Relaxed surfaces of BiSb3Al4 (I-42m)

Miller indices refer to the conventional cell with roughly a = 6.2 Å, c = 12.4 Å. A slab's termination, or an adsorbate's site, needn't be the most stable one. Unless it was free, the lattice is the bulk crystal's, which may come from another functional.

A (102) slab with N added as an adsorbate (16 Al, 4 Bi, 1 N and 12 Sb atoms, net moment 1 μB), relaxed in r2SCAN with the first 16 atoms held:
33
Lattice="6.2295 0 0 0 17.5868 0 0 0 21.1232" pbc="T T F"
Bi 3.171 2.171 5.658
Sb 3.147 10.982 5.738
Sb 3.139 6.551 5.759
Sb 3.126 15.336 5.778
Al 1.919 8.772 6.548
Al 1.854 4.383 6.585
Al 1.88 13.142 6.601
Al 1.883 17.535 6.596
Al 4.497 2.157 8.092
Al 4.46 6.515 8.091
Al 4.453 11.001 8.079
Al 4.522 15.358 8.068
Sb 6.058 4.351 8.296
Bi 6.056 8.761 8.262
Sb 6.059 13.156 8.279
Sb 6.065 17.555 8.276
Sb 3.034 2.202 10.348
Sb 2.977 6.569 10.344
Sb 2.939 10.957 10.336
Bi 2.865 15.423 10.422
Al 1.436 4.375 10.519
Al 1.264 0.185 10.563
Al 1.411 8.748 10.555
Al 1.328 13.119 10.55
N 0.046 0.703 11.801
Al 5.239 2.195 11.865
Al 5.024 6.513 12.027
Al 4.992 10.839 11.996
Al 4.866 15.056 12.249
Sb 0.028 8.698 12.856
Sb 0.045 12.947 12.908
Bi 0.167 4.37 12.986
Sb 5.529 17.348 13.478

A (102) slab with N added as an adsorbate (16 Al, 4 Bi, 1 N and 12 Sb atoms, net moment 1 μB), relaxed in r2SCAN with the first 16 atoms held:
33
Lattice="6.2295 0 0 0 17.5868 0 0 0 21.1232" pbc="T T F"
Bi 3.171 2.171 5.658
Sb 3.147 10.982 5.738
Sb 3.139 6.551 5.759
Sb 3.126 15.336 5.778
Al 1.919 8.772 6.548
Al 1.854 4.383 6.585
Al 1.88 13.142 6.601
Al 1.883 17.535 6.596
Al 4.497 2.157 8.092
Al 4.46 6.515 8.091
Al 4.453 11.001 8.079
Al 4.522 15.358 8.068
Sb 6.058 4.351 8.296
Bi 6.056 8.761 8.262
Sb 6.059 13.156 8.279
Sb 6.065 17.555 8.276
Sb 2.933 10.953 10.336
Sb 3.048 2.154 10.353
Sb 2.856 6.479 10.418
Bi 2.976 15.329 10.359
Al 1.428 -0.001 10.513
Al 1.338 13.115 10.541
Al 1.283 4.18 10.574
Al 1.386 8.743 10.568
Al 5.307 2.11 11.773
N 0.081 3.601 11.8
Al 4.983 11.118 11.995
Al 5.07 15.427 12.07
Al 4.809 6.857 12.196
Sb 6.227 8.967 12.858
Sb 0.045 13.224 12.892
Sb 0.15 17.574 12.874
Bi 5.794 4.702 13.615

A (102) slab with N added as an adsorbate (16 Al, 4 Bi, 1 N and 12 Sb atoms, net moment 1 μB), relaxed in r2SCAN with the first 16 atoms held:
33
Lattice="6.2295 0 0 0 17.5868 0 0 0 21.1232" pbc="T T F"
Bi 3.171 2.171 5.658
Sb 3.147 10.982 5.738
Sb 3.139 6.551 5.759
Sb 3.126 15.336 5.778
Al 1.919 8.772 6.548
Al 1.854 4.383 6.585
Al 1.88 13.142 6.601
Al 1.883 17.535 6.596
Al 4.497 2.157 8.092
Al 4.46 6.515 8.091
Al 4.453 11.001 8.079
Al 4.522 15.358 8.068
Sb 6.058 4.351 8.296
Bi 6.056 8.761 8.262
Sb 6.059 13.156 8.279
Sb 6.065 17.555 8.276
Sb 2.938 2.283 10.367
Sb 2.94 6.441 10.391
Sb 2.99 10.935 10.357
Bi 2.989 15.363 10.381
Al 1.43 0.044 10.502
Al 1.487 8.712 10.532
Al 1.379 13.105 10.536
Al 1.207 4.365 10.585
N 5.912 4.353 11.738
Al 5.117 2.574 11.897
Al 5.123 6.143 11.909
Al 5.072 10.84 12.019
Al 5.119 15.476 12.071
Sb 0.054 8.517 12.747
Sb 0.082 0.236 12.766
Sb 0.047 13.132 12.853
Bi 5.271 4.364 14.028

A (102) slab with N added as an adsorbate (16 Al, 4 Bi, 1 N and 12 Sb atoms, net moment 1 μB), relaxed in r2SCAN with the first 16 atoms held:
33
Lattice="6.2295 0 0 0 17.5868 0 0 0 21.1232" pbc="T T F"
Bi 3.171 2.171 5.658
Sb 3.147 10.982 5.738
Sb 3.139 6.551 5.759
Sb 3.126 15.336 5.778
Al 1.919 8.772 6.548
Al 1.854 4.383 6.585
Al 1.88 13.142 6.601
Al 1.883 17.535 6.596
Al 4.497 2.157 8.092
Al 4.46 6.515 8.091
Al 4.453 11.001 8.079
Al 4.522 15.358 8.068
Sb 6.058 4.351 8.296
Bi 6.056 8.761 8.262
Sb 6.059 13.156 8.279
Sb 6.065 17.555 8.276
Sb 2.934 2.068 10.365
Sb 2.993 6.547 10.361
Sb 2.992 10.972 10.359
Bi 2.933 15.452 10.405
Al 1.46 4.337 10.504
Al 1.413 13.141 10.515
Al 1.177 0.004 10.586
Al 1.447 8.76 10.552
N 5.916 17.565 11.776
Al 5.101 1.76 11.908
Al 5.072 6.494 12.025
Al 5.075 11.101 12.014
Al 5.15 15.749 11.977
Sb 0.032 8.798 12.825
Sb 0.081 13.375 12.783
Bi 0.1 4.135 12.867
Sb 5.323 17.565 13.931

A (102) slab with N added as an adsorbate (16 Al, 4 Bi, 1 N and 12 Sb atoms, net moment 1 μB), relaxed in r2SCAN with the first 16 atoms held:
33
Lattice="6.2295 0 0 0 17.5868 0 0 0 21.1232" pbc="T T F"
Bi 3.171 2.171 5.658
Sb 3.147 10.982 5.738
Sb 3.139 6.551 5.759
Sb 3.126 15.336 5.778
Al 1.919 8.772 6.548
Al 1.854 4.383 6.585
Al 1.88 13.142 6.601
Al 1.883 17.535 6.596
Al 4.497 2.157 8.092
Al 4.46 6.515 8.091
Al 4.453 11.001 8.079
Al 4.522 15.358 8.068
Sb 6.058 4.351 8.296
Bi 6.056 8.761 8.262
Sb 6.059 13.156 8.279
Sb 6.065 17.555 8.276
Sb 2.919 2.021 10.296
Sb 2.927 6.602 10.331
Sb 2.909 11.21 10.312
Al 1.396 4.334 10.523
Al 1.42 8.892 10.542
Al 1.172 13.425 10.602
Al 1.226 17.184 10.56
Bi 3.707 15.826 10.709
N 1.351 15.279 10.899
Al 4.942 2.182 12.011
Al 5.01 6.598 11.957
Al 4.921 10.969 12.015
Al 0.026 15.343 12.273
Sb 6.212 8.795 12.803
Bi 0.032 4.387 12.936
Sb 0.277 0.278 12.974
Sb 0.174 12.848 13.059

A (102) slab (16 Al, 4 Bi and 12 Sb atoms), relaxed in r2SCAN with the first 16 atoms held:
32
Lattice="6.2295 0 0 0 17.5868 0 0 0 21.1232" pbc="T T F"
Bi 3.171 2.171 5.658
Sb 3.147 10.982 5.738
Sb 3.139 6.551 5.759
Sb 3.126 15.336 5.778
Al 1.919 8.772 6.548
Al 1.854 4.383 6.585
Al 1.88 13.142 6.601
Al 1.883 17.535 6.596
Al 4.497 2.157 8.092
Al 4.46 6.515 8.091
Al 4.453 11.001 8.079
Al 4.522 15.358 8.068
Sb 6.058 4.351 8.296
Bi 6.056 8.761 8.262
Sb 6.059 13.156 8.279
Sb 6.065 17.555 8.276
Sb 2.94 2.173 10.323
Sb 2.945 6.554 10.342
Sb 2.947 10.957 10.345
Bi 2.944 15.351 10.363
Al 1.346 0.008 10.531
Al 1.375 4.366 10.538
Al 1.34 13.11 10.542
Al 1.408 8.756 10.552
Al 4.962 2.139 12.036
Al 4.992 6.582 12.022
Al 4.996 10.972 12.024
Al 5.036 15.343 12.078
Sb 0.012 8.776 12.841
Sb 0.035 13.132 12.884
Sb 0.027 17.565 12.862
Bi 0.033 4.356 12.973
